Relaxed surfaces of GeAsCuTe (Pmn21)

Miller indices refer to the conventional cell with roughly a = 4.1 Å, b = 8.2 Å, c = 5.8 Å. A slab's termination, or an adsorbate's site, needn't be the most stable one. Unless it was free, the lattice is the bulk crystal's, which may come from another functional.

A (010) slab (4 As, 4 Cu, 4 Ge and 4 Te atoms), relaxed in r2SCAN:
16
Lattice="4.1124 0 0 0 5.7619 0 0 0 28.6757" pbc="T T F"
Te 0 1.349 7.008
Cu 2.056 2.611 7.679
As 2.056 4.398 9.135
Ge 0 0.11 9.277
Ge 2.056 2.974 11.151
As 0 1.51 11.322
Cu 0 0.102 13.197
Te 2.056 4.396 13.342
Te 0 1.515 15.334
Cu 2.056 2.983 15.478
As 2.056 4.39 17.354
Ge 0 0.093 17.525
Ge 2.056 2.991 19.398
As 0 1.517 19.541
Cu 0 5.491 20.996
Te 2.056 4.23 21.667

A (101) slab (8 As, 8 Cu, 8 Ge and 8 Te atoms), relaxed in r2SCAN with the first 16 atoms held:
32
Lattice="7.0789 0 0 0 8.2198 0 0 0 25.1298" pbc="T T F"
Ge 3.561 0.912 10.477
Cu 0.033 2.982 10.486
Cu 3.572 5.238 10.486
Ge 0.021 7.308 10.477
As 1.18 1.107 11.304
Te 4.721 3.098 11.305
Te 1.181 5.122 11.305
As 4.719 7.113 11.304
Ge 1.172 0.912 13.825
Cu 4.723 2.982 13.833
Cu 1.183 5.238 13.833
Ge 4.711 7.308 13.825
As 5.87 1.107 14.652
Te 2.332 3.098 14.653
Te 5.871 5.122 14.653
As 2.33 7.113 14.652
Ge 5.758 0.856 6.872
Ge 2.219 7.364 6.872
Cu 2.368 2.934 7.752
Cu 5.907 5.286 7.752
Te 6.967 3.028 7.924
Te 3.427 5.192 7.924
As 3.526 0.957 8.034
As 7.066 7.263 8.034
Ge 5.822 0.861 17.14
Ge 2.282 7.359 17.14
Cu 2.306 2.981 17.218
Cu 5.845 5.239 17.218
As 3.518 1.078 17.98
Te 6.967 3.055 18.035
Te 3.427 5.165 18.035
As 7.057 7.142 17.98

A (031) slab (10 As, 10 Cu, 10 Ge and 10 Te atoms), relaxed in r2SCAN with the first 14 atoms held:
40
Lattice="4.1124 0 0 0 19.1404 0 0 0 26.568" pbc="T T F"
Ge 2.056 16.171 11.376
Te 2.056 11.315 11.488
Cu 0 12.693 12.015
Te 0 7.845 12.079
As 2.056 4.386 12.639
Cu 2.056 9.122 12.815
As 0 0.834 13.401
Ge 0 5.619 13.441
Ge 2.056 2.234 13.851
Te 2.056 16.519 13.963
Cu 0 17.896 14.489
Te 0 13.048 14.553
As 2.056 9.59 15.113
Cu 2.056 14.326 15.289
Te 0 16.38 7.033
As 2.056 12.98 7.683
Cu 2.056 17.282 8.147
As 0 9.566 8.195
Ge 0 14.217 8.491
Ge 2.056 10.81 8.895
Te 2.056 6.168 9.012
Te 0 2.701 9.516
Cu 0 7.569 9.518
As 2.056 18.368 10.192
Cu 2.056 3.998 10.301
Ge 0 0.537 10.934
As 0 14.757 10.92
As 0 6.092 15.859
Ge 0 10.826 15.96
Ge 2.056 7.471 16.385
Te 2.056 2.496 16.509
Cu 0 3.898 16.507
Cu 2.056 0.097 17.116
Te 0 17.889 17.091
As 2.056 14.491 17.632
As 0 11.207 18.355
Ge 0 15.652 18.6
Cu 0 8.94 18.85
Te 2.056 7.475 18.961
Ge 2.056 12.506 19.163

A (111) slab (16 As, 16 Cu, 16 Ge and 16 Te atoms), relaxed in r2SCAN with the first 20 atoms held:
64
Lattice="9.1912 0 0 -3.68 13.6712 0 0 0 26.665" pbc="T T F"
Te 3.691 0.961 11.821
Te 1.851 7.797 11.821
Cu 5.604 2.666 11.869
Cu 3.764 9.501 11.869
Te 4.581 4.866 12.585
Ge 6.536 6.594 12.642
Te 2.741 11.702 12.585
Ge 4.696 13.43 12.642
As 7.281 1.929 13.335
Ge -0.105 3.615 13.33
As 5.441 8.765 13.335
Ge -1.945 10.451 13.33
Cu 2.667 0.684 14.119
Cu 0.827 7.519 14.119
As -0.85 5.88 14.17
As -2.69 12.716 14.17
Te 1.851 2.94 14.922
Te 0.011 9.776 14.922
Cu 3.764 4.645 14.97
Cu 1.924 11.48 14.97
As -1.307 11.372 7.667
As 0.198 9.405 7.996
As 2.693 1.929 8.087
Te 2.324 12.779 8.306
Te 3.215 6.009 8.399
Ge -0.139 13.36 8.557
Cu 4.109 3.706 8.731
Cu 2.223 10.321 8.714
Ge -0.613 4.85 9.288
Cu 7.338 0.869 9.393
Cu 5.23 7.081 9.378
Te 4.542 9.564 9.41
Te 6.485 3.161 9.5
Ge -2.71 11.38 9.685
As 0.046 0.009 10.34
Ge 1.746 1.837 10.303
As 7.336 6.809 10.339
Ge -0.188 8.662 10.29
Cu 1.013 12.533 10.702
Cu 2.791 5.569 10.853
As 0.945 4.036 11.12
As -0.853 10.845 11.21
Ge 6.588 1.743 15.648
Te 4.598 0.019 15.657
Te 2.765 6.85 15.655
Ge 4.853 8.469 15.778
As 3.723 10.694 16.281
As 5.476 3.815 16.389
Ge 7.229 5.58 16.404
Ge 5.496 12.418 16.438
As 8.307 0.96 17.24
Cu -1.109 9.375 17.22
Cu 0.892 2.672 17.297
As 6.435 7.677 17.422
Cu 1.275 6.839 17.651
Te -0.149 4.862 18.121
Te -1.822 11.705 18.085
Cu 0.213 13.358 18.097
Ge 2.522 10.747 18.414
Ge 6.2 0.842 18.644
Te 2.814 1.939 18.818
Ge 5.18 3.2 18.875
Te 0.862 8.904 18.942
As 1.8 12.55 19.788
